Relaxed structures: Fdd2 Sr3As4(110) on P213 ZrOS(100)

1 cell of Sr3As4(110) on 2 of ZrOS(100), with [001] along [010]; the film is strained by −1.9% and −4.6% in the plane and +2.5% along its normal. The learned potential PET-MAD placed the film on the substrate, for up to three pairs of terminations. DFT then relaxed up to 6 Å on each side of the interface, with the rest of the substrate held and the rest of the film rigid, and the same atoms of each slab alone.

The interface (32 As, 28 O, 28 S, 24 Sr and 28 Zr atoms), relaxed in r2SCAN+rVV10:
140
Lattice="5.708 0 0 0 11.416 0 0 0 56" pbc="T T F"
O 0.837 0.576 6.681
O 0.837 6.284 6.681
Zr 4.854 1.415 6.849
S 3.427 5.129 6.779
Zr 4.854 7.123 6.849
S 3.427 10.837 6.779
O 3.295 2.33 7.83
S 0.43 3.29 7.786
O 3.295 8.038 7.83
S 0.43 8.998 7.786
Zr 1.885 0.961 8.319
Zr 1.885 6.669 8.319
Zr 3.895 3.849 9.094
Zr 3.895 9.557 9.094
S 5.213 0.503 9.543
S 5.213 6.211 9.543
O 2.337 5.128 9.619
O 2.337 10.837 9.619
S 2.393 2.365 10.639
S 2.393 8.073 10.639
O 5.17 3.416 10.688
O 5.17 9.124 10.688
Zr 1.05 4.66 11.157
Zr 1.05 10.368 11.157
Zr 4.686 1.832 11.945
Zr 4.686 7.54 11.945
O 0.54 0.54 12.427
O 0.54 6.248 12.427
S 3.327 5.235 12.495
S 3.327 10.943 12.495
S 0.473 3.327 13.44
S 0.473 9.035 13.44
O 3.394 2.314 13.508
O 3.394 8.022 13.508
Zr 1.832 1.022 13.99
Zr 1.832 6.73 13.99
Zr 3.876 3.876 14.799
Zr 3.876 9.584 14.799
S 5.235 0.473 15.349
O 2.314 5.168 15.281
S 5.235 6.181 15.349
O 2.314 10.876 15.281
S 2.381 2.381 16.294
S 2.381 8.089 16.294
O 5.168 3.394 16.362
O 5.168 9.102 16.362
Zr 1.022 4.686 16.844
Zr 1.022 10.394 16.844
Zr 4.686 1.832 17.653
Zr 4.686 7.54 17.653
O 0.54 0.54 18.135
O 0.54 6.248 18.135
S 3.327 5.235 18.203
S 3.327 10.943 18.203
S 0.473 3.327 19.148
S 0.473 9.035 19.148
O 3.394 2.314 19.216
O 3.394 8.022 19.216
Zr 1.832 1.022 19.698
Zr 1.832 6.73 19.698
Zr 3.889 3.859 20.527
Zr 3.873 9.592 20.497
S 5.226 0.485 21.046
O 2.31 5.144 20.976
S 5.239 6.152 21.034
O 2.299 10.863 20.969
S 2.363 2.365 22.014
S 2.357 8.067 22.006
O 5.159 9.108 22.038
O 5.168 3.401 22.149
Zr 1.039 4.662 22.546
Zr 1.01 10.411 22.544
Zr 4.684 7.533 23.313
Zr 4.662 1.809 23.398
O 0.444 0.489 23.905
S 3.28 5.201 23.89
O 0.428 6.15 23.861
S 3.269 10.927 23.875
S 0.577 8.982 24.75
O 3.49 2.22 24.91
O 3.531 7.97 24.927
Zr 1.919 6.901 25.07
S 0.595 3.301 25.169
Zr 1.887 1.074 25.29
Sr 3.717 3.864 26.548
Sr 4.141 9.823 26.496
As 1.294 10.842 27.339
As 2.243 6.32 27.673
As 2.949 1.145 27.974
As 4.402 7.215 28.337
Sr 0.253 2.006 28.996
Sr 1.365 8.555 29.344
As 1.341 4.908 29.479
As 4.23 9.139 30.064
As 3.198 3.514 30.248
Sr 2.97 0.434 31.028
Sr 4.332 6.09 31.193
As 0.071 1.114 32.13
As 2.874 8.763 32.069
Sr 1.521 3.788 32.963
Sr 0.061 9.529 33.048
As 0.242 6.49 33.934
As 1.665 0.712 33.971
As 4.364 4.645 33.978
Sr 4.492 1.541 34.961
Sr 3.06 7.248 34.961
As 4.361 9.856 35.943
As 1.665 2.376 35.953
As 0.242 8.015 35.997
Sr 0.064 4.971 36.873
Sr 1.522 10.716 36.964
As 0.066 1.969 37.794
As 2.925 5.779 37.988
Sr 4.375 8.453 38.822
Sr 2.915 2.777 38.907
As 4.519 5.377 39.829
As 1.51 9.309 39.836
As 3.096 11.155 39.793
Sr 0.206 0.497 40.82
Sr 1.638 6.206 40.82
As 1.507 3.105 41.802
As 4.519 7.04 41.812
As 3.096 1.264 41.856
Sr 2.918 9.636 42.732
Sr 4.376 3.965 42.823
As 2.92 6.634 43.652
As 0.071 10.444 43.847
Sr 1.51 1.67 44.672
Sr 0.05 7.45 44.761
As 0.244 4.392 45.692
As 1.706 10.028 45.652
As 4.306 2.575 45.776
Sr 3.036 5.296 46.478
Sr 4.553 10.799 46.676
As 1.823 0.262 47.658
As 4.422 7.726 47.701
As 0.148 5.757 47.882
Sr 0.045 2.672 48.44
Sr 1.525 8.642 48.618
As 0.234 11.277 49.446

The strained slab of Fdd2 Sr3As4(110) alone (32 As and 24 Sr atoms), relaxed in r2SCAN+rVV10:
56
Lattice="5.708 0 0 0 11.416 0 0 0 35.84" pbc="T T F"
Sr 2.698 4.778 6.922
As 5.545 5.611 6.899
Sr 4.335 10.526 6.879
As 4.234 7.527 7.32
As 2.947 1.763 7.571
As 1.454 11.225 7.606
Sr 1.465 8.041 8.634
Sr 0.142 2.451 8.775
As 4.407 8.861 9.675
As 3.083 3.06 9.852
As 1.631 4.98 9.854
Sr 2.78 0.026 10.595
Sr 4.427 5.847 10.618
As 2.791 8.429 11.476
As 5.669 0.829 11.712
Sr 1.412 3.503 12.546
Sr 5.66 9.244 12.631
As 0.133 6.206 13.517
As 1.555 0.427 13.553
As 4.254 4.36 13.56
Sr 4.382 1.257 14.544
Sr 2.951 6.963 14.544
As 1.555 2.091 15.536
As 4.251 9.572 15.526
As 0.132 7.73 15.58
Sr 5.663 4.686 16.456
Sr 1.413 10.432 16.547
As 5.665 1.685 17.376
As 2.815 5.494 17.571
Sr 4.266 8.168 18.404
Sr 2.806 2.493 18.489
As 4.409 5.092 19.412
As 1.4 9.025 19.419
As 2.987 10.87 19.375
Sr 0.097 0.212 20.403
Sr 1.528 5.921 20.402
As 2.986 0.979 21.438
As 1.397 2.82 21.384
As 4.409 6.756 21.394
Sr 2.809 9.351 22.315
Sr 4.267 3.68 22.405
As 2.811 6.349 23.235
As 5.669 10.159 23.429
Sr 1.4 1.386 24.254
Sr 5.649 7.165 24.344
As 1.597 9.743 25.234
As 0.135 4.107 25.274
As 4.197 2.291 25.358
Sr 2.927 5.011 26.061
Sr 4.444 10.514 26.259
As 1.714 11.393 27.24
As 4.313 7.442 27.283
As 0.039 5.472 27.465
Sr 5.644 2.388 28.022
Sr 1.416 8.357 28.2
As 0.125 10.993 29.028

The interface (32 As, 28 O, 28 S, 24 Sr and 28 Zr atoms), relaxed in r2SCAN+rVV10:
140
Lattice="5.708 0 0 0 11.416 0 0 0 57.6" pbc="T T F"
S 2.578 2.355 7.221
S 2.578 8.063 7.221
O 5.412 3.293 7.379
O 5.412 9.001 7.379
Zr 1.189 4.28 8.063
Zr 1.189 9.988 8.063
Zr 4.662 1.896 8.612
Zr 4.662 7.604 8.612
O 0.548 0.471 8.883
O 0.548 6.179 8.883
S 3.433 5.222 9.134
S 3.433 10.93 9.134
O 3.439 2.306 10.232
S 0.511 3.268 10.222
O 3.439 8.014 10.232
S 0.511 8.976 10.222
Zr 1.829 0.99 10.517
Zr 1.829 6.698 10.517
Zr 3.849 3.899 11.494
Zr 3.849 9.607 11.494
O 2.299 5.192 11.898
O 2.299 10.9 11.898
S 5.26 0.463 11.973
S 5.26 6.171 11.973
S 2.381 2.381 12.941
S 2.381 8.089 12.941
O 5.168 3.394 13.008
O 5.168 9.102 13.008
Zr 1.022 4.686 13.49
Zr 1.022 10.394 13.49
Zr 4.686 1.832 14.299
Zr 4.686 7.54 14.299
O 0.54 0.54 14.782
S 3.327 5.235 14.849
O 0.54 6.248 14.782
S 3.327 10.943 14.849
S 0.473 3.327 15.794
S 0.473 9.035 15.794
O 3.394 2.314 15.862
O 3.394 8.022 15.862
Zr 1.832 1.022 16.344
Zr 1.832 6.73 16.344
Zr 3.876 3.876 17.153
Zr 3.876 9.584 17.153
O 2.314 5.168 17.636
O 2.314 10.876 17.636
S 5.235 0.473 17.703
S 5.235 6.181 17.703
S 2.381 2.381 18.649
S 2.381 8.089 18.649
O 5.168 3.394 18.716
O 5.168 9.102 18.716
Zr 1.022 4.686 19.198
Zr 1.022 10.394 19.198
Zr 4.686 1.832 20.007
Zr 4.686 7.54 20.007
O 0.54 0.54 20.489
O 0.54 6.248 20.489
S 3.327 5.235 20.557
S 3.327 10.943 20.557
S 0.474 3.324 21.494
S 0.464 9.037 21.547
O 3.404 2.332 21.571
O 3.381 8.029 21.589
Zr 1.861 1.048 22.02
Zr 1.818 6.723 22.048
Zr 3.869 3.891 22.898
Zr 3.883 9.536 22.915
S 5.21 0.441 23.283
O 2.271 5.163 23.297
S 5.187 6.188 23.34
O 2.378 10.903 23.347
S 2.368 2.341 24.371
O 5.185 3.358 24.397
S 2.338 8.137 24.436
O 5.093 9.115 24.656
Zr 0.962 10.4 24.742
Zr 1.008 4.721 24.905
Zr 4.657 1.695 25.581
Zr 4.57 7.282 25.733
O 0.355 0.311 26.022
O 0.544 6.372 26.014
S 3.327 5.159 26.145
S 3.269 0.242 27.174
As 0.185 3.487 27.398
Sr 1.591 6.196 28.167
Sr 0.44 0.553 28.369
As 4.422 7.294 28.615
As 0.416 8.968 29.032
As 1.893 3.101 29.124
Sr 3.222 9.899 29.742
Sr 4.579 4.007 30.065
As 1.702 4.811 31.026
As 4.523 0.901 31.104
As 0.379 10.435 31.152
Sr 0.137 7.435 31.935
Sr 1.635 1.783 32.088
As 0.133 4.441 32.899
As 2.996 8.195 33.052
Sr 4.447 10.869 33.886
Sr 2.987 5.194 33.971
As 1.581 0.31 34.9
As 3.168 2.155 34.857
As 4.59 7.793 34.893
Sr 0.278 2.913 35.884
Sr 1.709 8.623 35.884
As 3.167 3.68 36.92
As 1.578 5.521 36.866
As 4.59 9.457 36.876
Sr 2.99 0.636 37.796
Sr 4.447 6.381 37.887
As 2.992 9.05 38.717
As 0.142 1.444 38.911
Sr 1.593 4.118 39.744
Sr 0.133 9.858 39.83
As 0.314 6.82 40.715
As 1.736 1.042 40.752
As 4.435 4.974 40.759
Sr 4.563 1.871 41.742
Sr 3.132 7.578 41.743
As 1.736 2.705 42.734
As 4.432 10.186 42.725
As 0.313 8.345 42.779
Sr 0.136 5.301 43.655
Sr 1.593 11.046 43.745
As 0.138 2.299 44.575
As 2.996 6.109 44.769
Sr 4.435 8.752 45.594
Sr 2.976 3.115 45.684
As 3.17 0.057 46.615
As 4.632 5.693 46.574
As 1.524 9.656 46.699
Sr 0.254 0.961 47.401
Sr 1.771 6.464 47.599
As 1.64 3.392 48.623
As 4.749 7.343 48.58
As 3.074 1.422 48.805
Sr 2.971 9.753 49.362
Sr 4.451 4.307 49.54
As 3.16 6.943 50.368

The interface (32 As, 28 O, 28 S, 24 Sr and 28 Zr atoms), relaxed in r2SCAN+rVV10:
140
Lattice="5.708 0 0 0 11.416 0 0 0 57.6" pbc="T T F"
S 5.55 0.614 6.762
S 5.55 6.322 6.762
O 5.296 3.346 7.779
O 5.296 9.054 7.779
Zr 0.767 4.808 8.313
Zr 0.767 10.515 8.313
Zr 4.797 1.88 8.94
Zr 4.797 7.588 8.94
S 3.228 5.301 9.293
S 3.228 11.009 9.293
O 0.475 0.588 9.669
O 0.475 6.296 9.669
O 3.336 2.386 10.412
O 3.336 8.094 10.412
S 0.463 3.357 10.573
S 0.463 9.065 10.573
Zr 1.879 1.055 11.065
Zr 1.879 6.763 11.065
Zr 3.884 3.859 11.805
Zr 3.884 9.567 11.805
O 2.33 5.158 12.289
O 2.33 10.866 12.289
S 5.209 0.477 12.406
S 5.209 6.185 12.406
S 2.381 2.381 13.322
S 2.381 8.089 13.322
O 5.168 3.394 13.389
O 5.168 9.102 13.389
Zr 1.022 4.686 13.872
Zr 1.022 10.394 13.872
Zr 4.686 1.832 14.681
Zr 4.686 7.54 14.681
O 0.54 0.54 15.163
S 3.327 5.235 15.23
O 0.54 6.248 15.163
S 3.327 10.943 15.23
O 3.394 2.314 16.243
S 0.473 3.327 16.176
O 3.394 8.022 16.243
S 0.473 9.035 16.176
Zr 1.832 1.022 16.726
Zr 1.832 6.73 16.726
Zr 3.876 3.876 17.535
Zr 3.876 9.584 17.535
O 2.314 5.168 18.017
O 2.314 10.876 18.017
S 5.235 0.473 18.084
S 5.235 6.181 18.084
S 2.381 2.381 19.03
S 2.381 8.089 19.03
O 5.168 3.394 19.097
O 5.168 9.102 19.097
Zr 1.022 4.686 19.579
Zr 1.022 10.394 19.579
Zr 4.686 1.832 20.389
Zr 4.686 7.54 20.389
O 0.54 0.54 20.871
S 3.327 5.235 20.938
O 0.54 6.248 20.871
S 3.327 10.943 20.938
S 0.463 3.332 21.906
O 3.405 8.014 21.931
S 0.47 9.043 21.883
O 3.336 2.311 21.965
Zr 1.798 0.99 22.437
Zr 1.842 6.727 22.458
Zr 3.837 3.85 23.204
Zr 3.856 9.576 23.25
S 5.175 0.58 23.694
O 2.349 5.099 23.766
O 2.349 10.944 23.789
S 5.271 6.182 23.867
S 2.316 8.092 24.596
O 4.989 3.38 24.796
O 5.128 9.172 24.84
S 2.281 2.256 25.013
Zr 0.946 4.5 25.195
Zr 0.871 10.5 25.21
Zr 0.138 7.546 26.118
Zr 4.605 1.886 26.205
O 1.274 5.906 26.493
O 5.463 0.217 26.591
S 1.43 9.285 27.295
S 0.037 3.516 27.646
As 3.889 7.507 27.848
Sr 2.779 4.811 28.454
Sr 4.864 10.359 28.65
As 3.37 1.627 29.127
As 5.296 6.883 29.724
As 1.97 11.203 29.784
Sr 2.295 8.128 30.441
Sr 0.59 2.361 30.468
As 3.529 3.12 31.308
As 1.983 4.95 31.485
As 5.154 8.766 31.504
Sr 3.47 0.067 32.446
Sr 4.835 5.742 32.541
As 3.485 8.456 33.319
As 0.605 0.796 33.516
Sr 2.056 3.471 34.35
Sr 0.596 9.211 34.435
As 0.777 6.173 35.321
As 2.199 0.394 35.357
As 4.898 4.327 35.364
Sr 5.026 1.224 36.348
Sr 3.595 6.931 36.348
As 2.199 2.058 37.34
As 4.895 9.539 37.33
As 0.776 7.697 37.384
Sr 0.599 4.653 38.26
Sr 2.057 10.399 38.351
As 0.601 1.652 39.181
As 3.459 5.461 39.375
Sr 4.91 8.135 40.208
Sr 3.45 2.46 40.294
As 5.053 5.059 41.216
As 2.044 8.992 41.223
As 3.631 10.838 41.179
Sr 0.741 0.18 42.207
Sr 2.172 5.889 42.206
As 3.63 0.946 43.243
As 2.041 2.788 43.188
As 5.053 6.723 43.199
Sr 3.453 9.318 44.119
Sr 4.91 3.648 44.209
As 3.455 6.317 45.039
As 0.605 10.126 45.233
Sr 2.044 1.353 46.059
Sr 0.585 7.132 46.148
As 2.241 9.711 47.038
As 0.778 4.075 47.079
As 4.841 2.258 47.163
Sr 3.571 4.979 47.865
Sr 5.088 10.481 48.063
As 2.358 11.36 49.044
As 4.957 7.409 49.087
As 0.683 5.44 49.269
Sr 0.58 2.355 49.826
Sr 2.06 8.324 50.004
As 0.769 10.96 50.832
